Relaxed structures from a DFT study of the aqueous cleavage of the Ga-As bond of Ga(OH)2(H2O)-AsH2 (a cluster model of GaAs) by H3PO4; 2 further explicit waters

They can include metastable forms and fragments. Learned potentials proposed many of the starting structures.

The reactants' complex (1 As, 1 Ga, 13 H, 9 O and 1 P atoms, singlet), relaxed in B3LYP-D4 in a continuum of water:
25
pbc="F F F"
O -1.692 0.593 -0.975
Ga -0.98 1.488 0.647
O -0.934 0.022 1.795
O 0.907 1.561 0.155
As -2.01 3.643 0.984
O -0.191 -1.349 -1.653
P 0.316 -2.32 -0.598
O -0.639 -2.272 0.665
O 0.12 -3.824 -1.123
O 1.761 -2.196 -0.222
O 1.32 0.799 -2.319
O 2.445 -0.152 1.363
H -1.816 1.171 -1.746
H -1.68 0.016 2.413
H 1.092 1.346 -0.816
H 1.496 0.924 0.687
H -1.185 3.884 2.245
H -3.167 3.028 1.767
H -1.129 -0.213 -1.279
H -0.755 -1.355 1.108
H -0.758 -4.003 -1.501
H 0.871 -0.074 -2.19
H 2.251 0.591 -2.493
H 2.139 -0.352 2.261
H 2.219 -0.958 0.823

The products' complex (1 As, 1 Ga, 13 H, 9 O and 1 P atoms, singlet), relaxed in B3LYP-D4 in a continuum of water:
25
pbc="F F F"
O -1.632 -1.995 -0.116
Ga 0.256 -1.504 -0.294
O 0.198 -0.57 -1.877
O -2.899 0.214 0.334
As 3.453 0.437 -0.827
O 0.247 2.013 0.81
P 0.234 0.859 1.892
O -1.265 0.721 2.403
O 0.621 -0.47 1.207
O 1.113 1.22 3.028
O 1.261 -3.007 -0.094
O -1.269 1.553 -1.3
H -2.236 -1.198 0.064
H 1.085 -0.213 -2.063
H -1.943 0.534 1.696
H -2.504 0.809 -0.356
H 3.394 1.497 0.264
H 4.893 0.77 -1.205
H -1.817 -2.66 0.57
H -0.334 1.886 -0.002
H -0.742 0.788 -1.676
H 1.265 -3.55 -0.897
H -3.862 0.323 0.304
H 3.863 -0.666 0.14
H -1.378 2.21 -2.004

An intermediate (1 As, 1 Ga, 13 H, 9 O and 1 P atoms, singlet), relaxed in B3LYP-D4 in a continuum of water:
25
pbc="F F F"
O -1.128 -1.938 -0.857
Ga 1.049 0.577 1.015
O 1.227 -0.821 -0.252
O -0.889 0.525 1.395
As 2.356 0.795 3.028
O 1.779 3.291 -2.294
P 1.003 2.167 -1.717
O -0.513 2.315 -2.167
O 1.509 0.771 -2.282
O 1.025 2.065 -0.174
O -1.705 -1.939 1.842
O -2.114 0.571 -0.973
H -1.072 -2.615 -1.548
H 1.966 -1.415 -0.05
H -1.426 0.68 0.566
H -1.18 -0.391 1.702
H 3.622 0.332 2.312
H 1.995 -0.624 3.462
H -0.198 -1.616 -0.697
H -1.141 1.649 -1.76
H 1.445 0.028 -1.596
H -1.565 -2.173 0.894
H -1.086 -2.499 2.337
H -3.074 0.651 -1.08
H -1.886 -0.387 -1.104

An intermediate (1 As, 1 Ga, 13 H, 9 O and 1 P atoms, singlet), relaxed in B3LYP-D4 in a continuum of water:
25
pbc="F F F"
O -1.922 0.324 1.285
Ga -0.203 0.934 0.997
O -0.028 2.444 -0.061
O 2.188 2.179 -1.537
As 1.061 1.371 3.068
O 0.914 -2.525 -1.303
P 0.821 -1.038 -1.224
O 0.694 -0.534 0.235
O 2.089 -0.382 -1.884
O -0.392 -0.441 -2.047
O -2.608 -1.129 -0.898
O -1.47 -3.628 -0.429
H -2.346 -2.055 -0.68
H -0.782 2.549 -0.663
H 1.373 2.341 -0.98
H 2.937 2.451 -0.985
H 2.475 1.809 2.852
H 0.485 2.444 3.938
H -2.516 1.018 1.61
H -0.589 -3.332 -0.765
H -1.757 -4.321 -1.044
H -2.472 -0.616 -0.059
H -1.305 -0.69 -1.657
H 1.186 0.197 3.987
H 2.166 0.628 -1.755
